Relaxed structures from a DFT study of these cases:
- a regular Si-Si bond with added F near the interface of Si4O5N2 on Si(001)
- a regular Si-Si bond near the interface of Si4O5N2 on Si(001)

They can include metastable forms and reference structures, such as a clean host or a free molecule. Learned potentials proposed many of the starting structures, and made any amorphous part.

A periodic cell (FH6N22O54Si154, net moment 1 μB), relaxed in HSE06:
237
Lattice="11.5491 0 0 0 11.5491 0 -0.5436 -0.5228 28.8671" pbc="T T T"
O 10.91 7.27 0.156
O 0.388 11.325 0.309
O 3.301 11.288 0.326
Si 10.297 11.394 0.506
Si 9.296 3.816 0.564
O 5.156 6.013 0.605
Si 4.94 11.23 0.626
Si 2.198 3.55 0.659
Si 4.573 7.52 0.668
Si 5.184 3.277 0.825
Si 9.469 7.426 0.995
Si 2.274 7.56 1.03
Si 1.843 11.325 1.116
Si 9.556 1.761 1.804
O 5.552 8.056 1.852
Si 5.468 5.222 2.046
Si 1.796 5.502 2.038
Si 9.552 9.555 1.962
Si 5.476 1.441 2.124
Si 1.845 1.801 2.217
Si 9.377 5.492 2.221
Si 5.531 9.646 2.294
Si 1.815 9.401 2.38
Si 7.578 1.693 3.252
Si 11.355 1.819 3.38
Si 11.4 5.529 3.425
Si 7.392 5.577 3.419
Si 7.617 9.627 3.39
Si 3.647 5.539 3.515
Si 11.336 9.425 3.51
Si 3.694 1.698 3.625
Si 3.684 9.544 3.741
Si 7.494 3.615 4.725
Si 7.5 7.585 4.701
Si 11.377 3.649 4.822
Si 11.354 7.472 4.806
Si 11.361 11.422 4.766
Si 7.58 11.461 4.813
Si 3.695 3.655 4.911
Si 3.693 7.492 4.876
Si 3.636 11.426 5.05
Si 9.429 3.645 6.126
Si 9.409 7.499 6.129
Si 1.726 3.631 6.205
Si 5.641 3.644 6.207
Si 1.728 7.5 6.184
Si 5.64 7.526 6.176
Si 1.656 11.408 6.242
Si 5.655 11.405 6.216
Si 9.48 11.415 6.178
Si 1.715 5.567 7.535
Si 5.646 5.598 7.542
Si 9.449 5.565 7.487
Si 1.699 9.452 7.523
Si 5.617 9.456 7.538
Si 9.447 9.454 7.495
Si 1.719 1.748 7.607
Si 5.625 1.742 7.592
Si 9.456 1.759 7.56
Si 3.643 9.489 8.848
Si 3.676 1.726 8.919
Si 7.54 1.729 8.938
Si 3.665 5.578 8.866
Si 7.571 5.564 8.881
Si 11.349 5.612 8.915
Si 7.54 9.474 8.889
Si 11.352 9.47 8.901
Si 11.361 1.764 8.954
Si 7.613 7.52 10.168
Si 3.537 7.552 10.151
Si -0.175 -0.173 10.309
Si 7.535 -0.188 10.323
Si -0.177 3.684 10.287
Si 3.686 3.652 10.257
Si 7.523 3.654 10.265
Si -0.193 7.577 10.274
Si 3.656 11.355 10.293
Si 5.552 6.919 11.003
Si 5.603 3.578 11.624
Si 9.435 3.643 11.609
Si 1.769 3.652 11.626
Si 9.446 7.614 11.64
Si 1.76 -0.169 11.691
Si 5.574 -0.176 11.66
Si 9.462 -0.148 11.689
Si 1.724 7.561 11.661
F 5.929 8.35 12.703
Si 5.522 5.548 12.83
Si 9.473 5.615 12.835
Si 5.571 1.71 13.04
Si 1.743 5.583 12.953
Si 1.745 1.762 13.062
Si 9.447 1.772 13.058
Si 1.811 9.474 13.086
Si 9.439 9.52 13.097
Si 5.657 9.817 13.4
Si 7.496 5.816 14.01
Si -0.222 5.451 14.246
Si 3.685 5.693 14.289
Si -0.184 1.724 14.446
Si 3.67 1.833 14.443
Si 7.493 1.757 14.398
Si -0.146 9.432 14.405
Si 3.665 9.529 14.616
Si 7.644 9.761 14.671
Si 7.332 3.907 15.277
Si -0.123 7.374 15.529
Si 7.524 7.587 15.575
Si 3.61 3.841 15.74
Si -0.194 -0.218 15.817
Si -0.267 3.635 15.836
Si 3.7 -0.03 15.879
Si 3.744 7.485 15.867
Si 7.659 0.096 16.15
Si 9.062 3.889 16.752
Si 5.626 4.477 16.791
Si 9.479 7.101 16.765
Si 5.793 6.825 16.946
Si 1.693 6.889 16.925
H 1.643 1.745 17.045
Si 1.709 0.249 17.057
Si 1.704 4.387 17.068
Si 5.573 0.015 17.344
N 9.291 5.455 17.415
Si 9.692 0.012 17.512
O 8.29 2.799 17.785
O 1.402 7.861 18.225
O 5.364 10.163 18.23
O 6.034 3.99 18.341
N 9.748 7.669 18.399
N 5.635 1.396 18.453
O 6.296 7.011 18.5
O 9.478 10.273 18.473
O 10.262 1.158 18.562
Si 6.893 2.642 18.62
O 1.982 3.731 18.556
Si 9.697 6.046 18.946
Si 1.842 -0.015 19.382
Si 9.382 8.969 19.419
O 11.13 5.494 19.46
N 3.557 -0.065 19.627
O 3.422 8.706 19.57
Si 4.427 9.982 19.569
Si 1.817 8.402 19.684
Si 4.532 1.361 19.813
Si 7.141 7.098 19.885
N 1.052 1.521 19.982
Si 1.923 3.074 20.042
N 7.798 8.702 20.021
Si 10.879 1.347 20.069
O 7.399 2.346 20.118
N 8.486 5.96 20.126
N 1.192 10.016 20.051
N 3.48 2.56 20.593
O 1.358 7.137 20.677
O 10.379 9.046 20.748
O 7.551 -0.273 20.84
Si 0.443 5.742 20.817
O 5.41 9.74 20.825
O 10.621 0.01 20.925
O 10.148 2.511 20.927
H 6.139 6.868 20.928
O 1.321 4.336 20.97
Si 7.012 9.771 21.086
Si 7.038 1.217 21.248
Si -0.094 10.205 21.181
N 5.36 1.194 21.357
Si 9.014 5.674 21.731
N 10.748 5.902 22.028
H 2.895 0.548 22.094
Si 3.873 1.637 22.09
O 8.634 4.182 22.22
Si 9.245 2.695 22.283
O 7.978 1.692 22.47
O 8.086 6.712 22.555
O 7.304 9.281 22.614
O 0.548 10.364 22.67
Si 7.215 7.826 23.321
O 5.63 7.436 23.368
O 10.152 2.456 23.587
O 3.949 2.055 23.663
H 1.247 4.737 23.723
Si 10.953 6.172 23.721
O 10.799 7.751 24.086
Si 1.004 10.889 24.162
H 7.072 4.38 24.334
N 0.846 5.457 24.306
O 3.224 8.081 24.342
O 2.503 -0.052 24.367
O 9.633 5.547 24.444
O 0.036 0.545 24.611
Si 4.704 7.507 24.692
Si 3.578 1.041 24.922
N 7.819 7.75 24.922
Si 10.477 1.659 24.95
N 0.88 9.485 25.129
N 7.108 4.951 25.165
Si 8.375 6.092 25.31
O 4.901 0.256 25.424
O 4.607 6.021 25.369
Si 10.908 8.755 25.358
Si 2.192 8.491 25.545
O 9.783 9.905 25.453
O 9.205 0.909 25.612
N 5.368 8.609 25.832
O 11.006 2.761 25.992
Si 1.339 5.538 25.959
Si 7.047 8.826 26.044
N 7.263 10.546 26.033
O 3.035 1.951 26.141
Si 5.736 5.14 26.166
O 1.799 7.065 26.209
Si 8.892 11.006 26.255
O 2.471 4.464 26.386
Si 5.916 -0.094 26.658
O 10.891 7.908 26.729
O 2.952 9.357 26.662
N 5.095 3.672 26.796
N 8.87 6.161 26.931
Si 3.401 3.29 27.014
N -0.005 5.243 26.999
Si 4.445 9.085 27.184
O 6.461 1.288 27.302
Si -0.402 3.606 27.352
O 6.299 6.023 27.416
Si 10.458 6.503 27.421
O 7.447 8.372 27.555
O 9.217 10.997 27.845
Si 6.066 2.744 27.929
Si 7.629 6.788 27.941
N 5.09 10.523 27.886
O 0.712 2.837 28.217
O 4.367 7.882 28.241
O 9.876 3.582 28.313
O 7.424 3.415 28.487
H 1.215 7.263 28.538
N 3.185 2.991 28.727

A periodic cell (FH6N22O54Si154, net moment 1 μB), relaxed in HSE06:
237
Lattice="11.5491 0 0 0 11.5491 0 -0.5436 -0.5228 28.8671" pbc="T T T"
O 10.909 7.282 0.16
O 0.383 11.346 0.318
O 3.291 11.312 0.333
Si 10.292 11.414 0.513
Si 9.293 3.83 0.57
O 5.138 6.027 0.604
Si 4.931 11.244 0.626
Si 2.191 3.561 0.66
Si 4.562 7.535 0.669
Si 5.178 3.288 0.828
Si 9.467 7.443 0.997
Si 2.264 7.582 1.033
Si 1.836 11.346 1.128
Si 9.555 1.782 1.821
O 5.541 8.07 1.854
Si 5.456 5.238 2.044
Si 1.788 5.52 2.037
Si 9.545 9.572 1.966
Si 5.47 1.454 2.13
Si 1.833 1.824 2.234
Si 9.369 5.512 2.223
Si 5.52 9.66 2.295
Si 1.806 9.419 2.389
Si 7.57 1.71 3.256
Si 11.346 1.852 3.412
Si 7.38 5.603 3.413
Si 11.39 5.555 3.428
Si 7.606 9.648 3.39
Si 3.639 5.559 3.515
Si 11.326 9.45 3.521
Si 3.689 1.717 3.633
Si 3.676 9.563 3.747
Si 7.48 3.642 4.716
Si 7.484 7.607 4.703
Si 7.568 -0.071 4.818
Si 11.341 7.492 4.814
Si 11.35 11.444 4.785
Si 3.688 3.68 4.914
Si 11.363 3.697 4.852
Si 3.685 7.51 4.881
Si 3.629 11.445 5.059
Si 9.392 3.694 6.14
Si 9.39 7.53 6.134
Si 9.462 -0.11 6.191
Si 1.729 3.677 6.224
Si 5.637 3.666 6.204
Si 1.719 7.529 6.188
Si 5.628 7.554 6.187
Si 5.646 11.42 6.225
Si 1.652 11.431 6.256
Si 5.639 5.617 7.541
Si 9.396 5.615 7.519
Si 1.698 9.47 7.536
Si 9.426 9.475 7.511
Si 1.71 1.782 7.606
Si 5.616 1.768 7.587
Si 9.431 1.798 7.553
Si 1.73 5.616 7.568
Si 5.595 9.478 7.559
Si 3.668 1.76 8.906
Si 7.524 1.761 8.937
Si 11.338 1.794 8.934
Si 3.687 5.618 8.894
Si 7.522 5.623 8.939
Si 11.328 5.614 8.897
Si 3.627 9.494 8.883
Si 7.519 9.488 8.914
Si 11.342 9.484 8.9
Si 3.677 3.676 10.25
Si 3.637 7.558 10.246
Si 11.326 7.56 10.239
Si 7.503 -0.153 10.317
Si 3.628 -0.141 10.286
Si 11.322 -0.14 10.282
Si -0.189 3.696 10.287
Si 7.511 3.681 10.271
Si 7.517 7.571 10.275
Si 9.427 3.645 11.612
Si 1.762 3.659 11.625
Si 5.588 3.684 11.626
Si 1.663 7.468 11.624
Si 5.581 7.645 11.605
Si 9.443 7.6 11.621
Si 1.671 -0.084 11.665
Si 5.56 -0.148 11.667
Si 9.431 -0.145 11.673
F 3.49 9.464 11.924
Si 9.477 5.612 12.84
Si 5.535 5.689 12.843
Si 2.048 9.452 12.906
Si 5.566 1.766 13.017
Si 1.737 5.56 12.973
Si 1.725 1.787 13.069
Si 9.438 1.765 13.053
Si 5.641 9.525 13.136
Si 9.481 9.496 13.053
Si 7.513 5.77 14.038
Si -0.227 5.427 14.261
Si 3.692 5.687 14.306
Si -0.194 1.724 14.446
Si 7.482 1.729 14.383
Si 3.672 1.817 14.432
Si -0.116 9.423 14.372
Si 7.599 9.635 14.528
Si 3.748 9.464 14.645
Si 7.341 3.86 15.292
Si -0.085 7.371 15.51
Si 7.546 7.546 15.575
Si 3.615 3.817 15.74
Si -0.163 -0.239 15.787
Si 3.743 -0.068 15.855
Si -0.266 3.616 15.851
Si 3.757 7.458 15.91
Si 7.636 -0.005 16.059
Si 9.074 3.866 16.761
Si 5.633 4.441 16.796
Si 9.499 7.083 16.768
Si 1.701 6.868 16.941
Si 1.743 0.209 17.034
H 1.696 1.707 17.025
Si 5.811 6.787 16.954
Si 1.71 4.369 17.068
Si 5.591 -0.021 17.331
N 9.312 5.437 17.416
Si 9.696 -0.03 17.473
O 8.309 2.772 17.794
O 1.391 7.835 18.239
O 5.372 10.129 18.219
O 6.041 3.952 18.345
N 5.663 1.354 18.45
N 9.776 7.647 18.399
O 9.482 10.243 18.45
O 10.266 1.118 18.53
O 6.317 6.973 18.505
Si 6.908 2.609 18.62
O 1.99 3.712 18.554
Si 9.716 6.025 18.95
Si 1.854 -0.041 19.368
Si 9.397 8.949 19.413
O 11.145 5.47 19.467
N 3.569 -0.092 19.619
O 3.428 8.679 19.567
Si 4.437 9.953 19.558
Si 1.824 8.379 19.691
Si 4.548 1.33 19.805
Si 7.158 7.076 19.888
Si 10.881 1.321 20.039
N 1.056 1.496 19.959
Si 1.931 3.048 20.035
N 7.813 8.681 20.013
O 7.408 2.327 20.122
N 8.504 5.943 20.128
N 1.204 9.996 20.053
N 3.489 2.53 20.581
O 1.372 7.113 20.689
O 10.391 9.03 20.744
O 7.561 -0.294 20.833
Si 0.456 5.718 20.825
O 5.422 9.714 20.814
O 10.623 -0.011 20.903
O 10.153 2.486 20.904
H 6.157 6.852 20.933
O 1.332 4.308 20.972
Si 7.023 9.749 21.076
Si 7.049 1.194 21.247
Si -0.086 10.193 21.176
N 5.37 1.168 21.354
Si 9.025 5.655 21.735
N 10.758 5.887 22.034
H 2.907 0.522 22.09
Si 3.881 1.615 22.081
O 8.649 4.16 22.214
Si 9.26 2.672 22.268
O 7.994 1.667 22.466
O 8.091 6.689 22.56
O 7.315 9.261 22.604
O 0.547 10.368 22.668
Si 7.22 7.81 23.319
O 5.633 7.429 23.369
O 10.171 2.44 23.572
O 3.95 2.046 23.651
H 1.253 4.74 23.733
Si 10.956 6.169 23.726
O 10.793 7.749 24.086
Si 1.006 10.888 24.162
H 7.076 4.372 24.346
N 0.85 5.461 24.314
O 3.225 8.079 24.343
O 2.507 -0.055 24.367
O 9.637 5.542 24.451
O 0.044 0.543 24.624
Si 4.706 7.507 24.694
Si 3.58 1.041 24.918
Si 10.482 1.659 24.947
N 7.82 7.747 24.922
N 0.88 9.481 25.125
N 7.11 4.95 25.172
Si 8.378 6.09 25.315
O 4.904 0.261 25.424
O 4.609 6.023 25.375
Si 10.907 8.755 25.357
Si 2.194 8.491 25.545
O 9.784 9.906 25.461
O 9.207 0.911 25.607
N 5.37 8.614 25.83
O 10.999 2.768 25.989
Si 1.341 5.542 25.967
Si 7.05 8.83 26.04
N 7.263 10.551 26.035
O 3.038 1.956 26.134
Si 5.737 5.142 26.172
O 1.804 7.068 26.217
Si 8.893 11.012 26.259
O 2.471 4.466 26.391
Si 5.916 -0.088 26.66
O 10.894 7.909 26.728
O 2.953 9.365 26.658
N 5.095 3.675 26.801
N 8.871 6.164 26.936
Si 3.4 3.291 27.015
N -0.005 5.247 27.006
Si 4.444 9.093 27.182
O 6.461 1.293 27.307
Si -0.407 3.609 27.353
O 6.299 6.027 27.422
Si 10.458 6.508 27.425
O 7.448 8.377 27.552
Si 6.064 2.748 27.935
Si 7.629 6.795 27.942
N 5.085 10.532 27.887
O 9.214 11.015 27.851
O 0.706 2.838 28.218
O 4.364 7.892 28.24
O 9.872 3.588 28.315
O 7.42 3.421 28.494
H 1.204 7.29 28.542
N 3.179 2.994 28.729
